Relaxed point defects in SbN9 (P-1)

Each is one defect in a periodic cell, named by the atoms that it adds and removes. Nearby atoms may have rearranged, and its site needn't be the most stable one. Unless it was free, the lattice is the bulk crystal's, which may come from another functional.

Y in place of one Sb atom (N72Sb7Y, charge -2), loosely relaxed in r2SCAN+rVV10:
80
Lattice="4.5097 6.3147 -6.339 3.0279 -7.3066 -6.3977 -8.565 6.342 -6.2324" pbc="T T T"
N 0.662 3.546 -16.373
N -2.455 3.256 -15.73
N -0.367 6.832 -14.976
N 2.231 1.413 -14.663
N -0.809 5.863 -14.546
Sb -0.883 2.913 -14.231
N 1.749 1.738 -13.611
N -3.484 4.366 -13.394
N -4.005 8.367 -13.436
N -2.697 3.551 -12.944
N -1.498 1.285 -12.633
N -0.213 8.047 -12.51
N 5.39 1.24 -12.437
N -0.608 0.574 -12.19
N 6.079 0.361 -11.946
N 0.565 7.309 -11.932
N 0.227 -0.076 -11.744
Sb 2.824 2.197 -11.561
N 1.04 3.33 -11.576
N 6.7 -0.471 -11.455
N -5.508 3.042 -11.523
N 1.27 6.611 -11.352
N -4.717 9.83 -11.445
Y -3.434 1.849 -11.34
Sb -2.759 9.001 -11.259
N -3.394 -0.629 -10.92
N 3.628 -1.035 -10.674
N -2.343 5.85 -10.708
N -3.63 -1.688 -10.494
N -5.965 3.55 -10.521
N 0.62 3.743 -10.509
N 3.241 -2.058 -10.334
N -2.692 4.815 -10.331
N -0.635 -2.457 -9.998
N -3.042 3.722 -9.95
N 3.588 3.692 -10.045
N 2.828 -3.138 -9.934
N -1.411 1.318 -9.635
N -6.349 4.013 -9.54
N 0.15 4.154 -9.545
N -0.431 8.421 -9.331
N 5.406 1.185 -9.248
N -4.433 1.56 -9.083
N -3.604 8.354 -9.039
N 2.092 1.676 -8.894
N 1.663 0.589 -8.579
N -1.668 1.701 -8.574
N -3.948 7.263 -8.641
N 2.406 7.428 -8.601
N 1.24 -0.45 -8.281
N 4.985 1.602 -8.267
N 2.003 6.404 -8.273
N 4.196 -5.349 -8.234
N -4.312 6.244 -8.241
N 4.313 -1.221 -7.563
N -1.92 -1.093 -7.593
N -1.989 2.115 -7.492
Sb -3.934 3.185 -7.533
Sb 1.885 -3.662 -7.359
N -1.123 5.76 -7.406
N 3.767 -4.882 -7.185
N -1.276 -1.918 -7.121
Sb 2.74 3.224 -7.146
N -7.158 4.802 -6.965
N -0.513 4.912 -6.929
N -0.593 -2.803 -6.627
N 0.168 4.008 -6.468
N -6.339 4.052 -6.467
N 1.648 1.767 -5.965
N 2.338 0.865 -5.515
N -2.614 3.723 -5.404
N 2.985 0.022 -5.081
Sb -0.689 2.684 -5.003
N -3.151 4.299 -4.465
N -0.197 -0.491 -4.439
N 3.004 4.003 -4.324
N -0.563 -1.533 -4.095
N 1.569 1.518 -2.814
N -1.687 2.211 -2.606
N 0.601 -0.86 -1.201

Y in place of one Sb atom (N72Sb7Y), relaxed in r2SCAN+rVV10:
80
Lattice="4.5097 6.3147 -6.339 3.0279 -7.3066 -6.3977 -8.565 6.342 -6.2324" pbc="T T T"
N 0.743 3.502 -16.47
N -2.623 3.586 -15.981
N -0.349 6.856 -14.932
N 2.093 1.246 -14.671
N -0.753 5.876 -14.499
Sb -0.339 2.742 -13.739
N -3.932 5.099 -13.722
N 1.604 1.631 -13.62
N -4.737 1.468 -13.465
N -3.235 4.286 -13.299
N -2.526 3.403 -12.853
N -0.407 8.226 -12.48
N -1.169 1.261 -12.375
N 5.408 1.272 -12.434
N 0.308 7.38 -11.961
N -0.368 0.445 -11.921
N 6.115 0.419 -11.917
N 1.023 3.231 -11.67
N -5.442 3.018 -11.564
N -4.703 10.114 -11.607
N 0.37 -0.298 -11.465
Sb 2.933 2.157 -11.543
N 0.98 6.595 -11.458
Sb -2.796 9.08 -11.523
N 6.777 -0.371 -11.413
Y -3.374 1.804 -11.312
N -3.306 -0.648 -10.946
N 3.551 -1.001 -10.73
N -3.542 -1.718 -10.553
N -5.943 3.561 -10.601
N 0.566 3.698 -10.634
N -2.389 5.839 -10.598
N -5.185 10.51 -10.557
N 3.197 -2.038 -10.385
N -2.721 4.797 -10.242
N 2.842 -3.132 -9.975
N 3.474 3.653 -10.012
N -3.051 3.684 -9.876
N -0.672 -2.634 -9.831
N -6.377 4.059 -9.66
N 0.125 4.135 -9.672
N -1.388 1.256 -9.482
N -0.476 8.188 -9.261
N 5.388 1.215 -9.246
N -4.445 1.591 -9.072
N 1.967 1.657 -8.983
N -3.812 8.573 -8.939
N 1.585 0.564 -8.591
N -4.146 7.459 -8.571
N -1.709 1.663 -8.449
N 4.245 -5.266 -8.318
N 1.212 -0.47 -8.254
N 4.932 1.644 -8.288
N 1.992 6.398 -8.308
N -4.489 6.415 -8.229
N -2.034 -1.142 -7.568
Sb -3.974 3.239 -7.633
Sb 2.496 3.168 -7.485
N -1.256 5.662 -7.459
Sb 1.975 -3.674 -7.37
N -2.095 2.103 -7.395
N 4.437 2.103 -7.265
N -1.379 -1.957 -7.096
N -7.281 4.903 -7.112
N -0.591 4.848 -6.998
N -0.661 -2.83 -6.625
N -6.49 4.103 -6.632
N 0.121 3.968 -6.533
N 1.678 1.835 -6.024
N 2.393 0.937 -5.596
N -2.629 3.73 -5.326
N 3.035 0.095 -5.155
Sb -0.767 2.662 -5
N -0.284 -0.543 -4.426
N -3.171 4.208 -4.338
N -0.658 -1.569 -4.071
N 1.599 1.675 -2.935
N -1.648 2.193 -2.613
N -2.088 1.102 -2.281
N 0.552 -0.694 -1.355

Y in place of one Sb atom (N72Sb7Y, charge -1, atomic moments summing to 0.6 μB), loosely relaxed in r2SCAN+rVV10:
80
Lattice="4.5097 6.3147 -6.339 3.0279 -7.3066 -6.3977 -8.565 6.342 -6.2324" pbc="T T T"
N 0.657 3.516 -16.416
N -2.388 3.379 -15.784
N -0.334 6.831 -14.938
N 2.122 1.4 -14.683
N -0.76 5.862 -14.499
Sb -0.661 2.825 -13.997
N -4.134 5.064 -13.778
N 1.601 1.767 -13.651
N -4.759 1.452 -13.428
N -3.383 4.308 -13.344
N -2.619 3.486 -12.871
N -1.337 1.279 -12.516
N -0.266 8.114 -12.498
N 5.397 1.251 -12.432
N -0.477 0.527 -12.071
N 6.086 0.374 -11.936
N 0.495 7.352 -11.925
N 0.323 -0.156 -11.618
Sb 2.81 2.184 -11.596
N 1.002 3.323 -11.607
N -4.745 9.944 -11.55
N -5.468 3.007 -11.529
N 6.717 -0.45 -11.444
N 1.195 6.64 -11.356
Sb -2.753 9.025 -11.389
Y -3.401 1.818 -11.31
N -3.368 -0.652 -10.927
N 3.632 -1.029 -10.669
N -2.359 5.827 -10.648
N -3.618 -1.713 -10.517
N -5.941 3.533 -10.543
N 0.594 3.738 -10.534
N -5.305 10.404 -10.532
N 3.263 -2.061 -10.33
N -2.697 4.79 -10.275
N -0.651 -2.499 -9.954
N 3.529 3.64 -10.042
N 2.879 -3.151 -9.931
N -3.035 3.688 -9.899
N -1.383 1.278 -9.569
N -6.342 4.013 -9.577
N 0.154 4.14 -9.553
N -0.478 8.376 -9.311
N 5.421 1.171 -9.238
N -4.411 1.559 -9.067
N -3.709 8.433 -9.035
N 2.027 1.648 -8.94
N 1.62 0.558 -8.586
N -4.029 7.334 -8.626
N 2.416 7.424 -8.603
N -1.66 1.681 -8.521
N 4.231 -5.321 -8.262
N 1.22 -0.48 -8.277
N 4.964 1.599 -8.279
N 2.004 6.402 -8.28
N -4.368 6.306 -8.23
N -1.997 -1.099 -7.598
Sb -3.931 3.198 -7.572
N -2.002 2.117 -7.452
Sb 1.935 -3.68 -7.352
Sb 2.606 3.158 -7.374
N -1.113 5.758 -7.39
N 4.491 2.047 -7.243
N -1.353 -1.925 -7.129
N -7.219 4.826 -7.029
N -0.499 4.91 -6.921
N -0.66 -2.811 -6.647
N 0.179 4.002 -6.461
N -6.407 4.062 -6.531
N 1.661 1.786 -6.005
N 2.361 0.884 -5.566
N -2.592 3.734 -5.368
N 2.998 0.037 -5.127
Sb -0.722 2.673 -4.987
N -0.226 -0.548 -4.424
N -3.142 4.279 -4.42
N -0.604 -1.582 -4.083
N 1.6 1.581 -2.859
N -1.666 2.205 -2.604
N 0.574 -0.814 -1.28
